Relaxed crystal structures

Mg2CoH5 (I4mm), no spin, relaxed in r2SCAN:
{"group": "I4mm", "cell": {"a": 4.412, "c": 6.574}, "sites": [["Mg", "4b", 0, 0.5, 0], ["Co", "2a", 0, 0, 0.2413], ["H", "2a", 0, 0, 0.0085], ["H", "8c", 0.241, 0.241, 0.2632]]}

LiYCoH5 (P4/nmm), relaxed in r2SCAN:
{"group": "P4/nmm", "origin": 2, "cell": {"a": 4.852, "c": 6.459}, "sites": [["Li", "2a", 0.75, 0.25, 0], ["Y", "2b", 0.75, 0.25, 0.5], ["Co", "2c", 0.25, 0.25, 0.2802], ["H", "2c", 0.25, 0.25, 0.5221], ["H", "8j", 0.4735, 0.4735, 0.2375]]}

LiMg2CoH4 (I-42m), relaxed in PBE:
{"group": "I-42m", "cell": {"a": 4.533, "c": 7.191}, "sites": [["Co", "2a", 0, 0, 0], ["Li", "2b", 0, 0, 0.5], ["Mg", "4d", 0, 0.5, 0.25], ["H", "8i", 0.2282, 0.2282, 0.0729]]}

NaMg2CoH4 (I-42m), relaxed in PBE:
{"group": "I-42m", "cell": {"a": 4.847, "c": 7.124}, "sites": [["Co", "2a", 0, 0, 0], ["Na", "2b", 0, 0, 0.5], ["Mg", "4d", 0, 0.5, 0.25], ["H", "8i", 0.1919, 0.1919, 0.1192]]}

LiYCoH5 (P4/nmm), relaxed in r2SCAN:
{"group": "P4/nmm", "origin": 2, "cell": {"a": 4.745, "c": 6.784}, "sites": [["Y", "2a", 0.75, 0.25, 0], ["Li", "2b", 0.75, 0.25, 0.5], ["Co", "2c", 0.25, 0.25, 0.2376], ["H", "2c", 0.25, 0.25, 0.4668], ["H", "8j", 0.4797, 0.4797, 0.2392]]}

NaScCoH5 (P4/nmm), relaxed in r2SCAN:
{"group": "P4/nmm", "origin": 2, "cell": {"a": 4.617, "c": 7.012}, "sites": [["Sc", "2a", 0.75, 0.25, 0], ["Na", "2b", 0.75, 0.25, 0.5], ["Co", "2c", 0.25, 0.25, 0.2053], ["H", "2c", 0.25, 0.25, 0.4306], ["H", "8j", 0.4856, 0.4856, 0.2026]]}

NaCoAlH5 (P4/nmm), relaxed in PBE:
{"group": "P4/nmm", "origin": 2, "cell": {"a": 4.271, "c": 7.232}, "sites": [["Al", "2a", 0.75, 0.25, 0], ["Na", "2b", 0.75, 0.25, 0.5], ["Co", "2c", 0.25, 0.25, 0.1931], ["H", "2c", 0.25, 0.25, 0.4125], ["H", "8j", 0.5002, 0.5002, 0.2071]]}

NaCoAlH5 (P4/nmm), relaxed in r2SCAN:
{"group": "P4/nmm", "origin": 2, "cell": {"a": 4.229, "c": 7.134}, "sites": [["Al", "2a", 0.75, 0.25, 0], ["Na", "2b", 0.75, 0.25, 0.5], ["Co", "2c", 0.25, 0.25, 0.1957], ["H", "2c", 0.25, 0.25, 0.4153], ["H", "8j", 0.4997, 0.4997, 0.2086]]}

LiCoAlH5 (P4/nmm), relaxed in PBE:
{"group": "P4/nmm", "origin": 2, "cell": {"a": 4.143, "c": 6.598}, "sites": [["Al", "2a", 0.75, 0.25, 0], ["Li", "2b", 0.75, 0.25, 0.5], ["Co", "2c", 0.25, 0.25, 0.2183], ["H", "2c", 0.25, 0.25, 0.4555], ["H", "8j", 0.506, 0.506, 0.2382]]}

LiCoGaH5 (P4/nmm), relaxed in PBE:
{"group": "P4/nmm", "origin": 2, "cell": {"a": 4.19, "c": 6.638}, "sites": [["Ga", "2a", 0.75, 0.25, 0], ["Li", "2b", 0.75, 0.25, 0.5], ["Co", "2c", 0.25, 0.25, 0.2269], ["H", "2c", 0.25, 0.25, 0.4574], ["H", "8j", 0.5007, 0.5007, 0.263]]}

LiCoAlH5 (P4/nmm), relaxed in r2SCAN:
{"group": "P4/nmm", "origin": 2, "cell": {"a": 4.111, "c": 6.575}, "sites": [["Al", "2a", 0.75, 0.25, 0], ["Li", "2b", 0.75, 0.25, 0.5], ["Co", "2c", 0.25, 0.25, 0.2181], ["H", "2c", 0.25, 0.25, 0.4533], ["H", "8j", 0.505, 0.505, 0.2354]]}

LiCoGaH5 (P4/nmm), relaxed in r2SCAN:
{"group": "P4/nmm", "origin": 2, "cell": {"a": 4.137, "c": 6.621}, "sites": [["Ga", "2a", 0.75, 0.25, 0], ["Li", "2b", 0.75, 0.25, 0.5], ["Co", "2c", 0.25, 0.25, 0.2257], ["H", "2c", 0.25, 0.25, 0.4542], ["H", "8j", 0.5009, 0.5009, 0.2592]]}

MgCoBeH5 (P4/nmm), no spin, relaxed in r2SCAN:
{"group": "P4/nmm", "origin": 2, "cell": {"a": 4.194, "c": 6.054}, "sites": [["Be", "2a", 0.75, 0.25, 0], ["Mg", "2b", 0.75, 0.25, 0.5], ["Co", "2c", 0.25, 0.25, 0.2287], ["H", "2c", 0.25, 0.25, 0.4846], ["H", "8j", 0.5012, 0.5012, 0.193]]}

LiCoAlH5 (Imm2), no spin, relaxed in r2SCAN:
{"group": "Imm2", "cell": {"a": 4.172, "b": 4.163, "c": 6.241}, "sites": [["Al", "2b", 0, 0.5, 0.47], ["Li", "2b", 0, 0.5, -0.0224], ["Co", "2a", 0, 0, 0.2196], ["H", "2a", 0, 0, -0.0209], ["H", "8e", 0.2515, 0.2542, 0.241]]}

LiCoGaH5 (P21/m), relaxed in r2SCAN:
{"group": "P2_1/m", "cell": {"a": 4.698, "b": 4.253, "c": 7.006, "beta": 101.5}, "sites": [["Li", "2e", 0.2216, 0.25, 0.4689], ["Co", "2e", 0.6622, 0.25, 0.2435], ["Ga", "2e", 0.4124, 0.25, 0.903], ["H", "2e", 0.7978, 0.25, 0.4641], ["H", "4f", 0.1023, 0.519, 0.784], ["H", "4f", 0.452, 0.0092, 0.294]]}
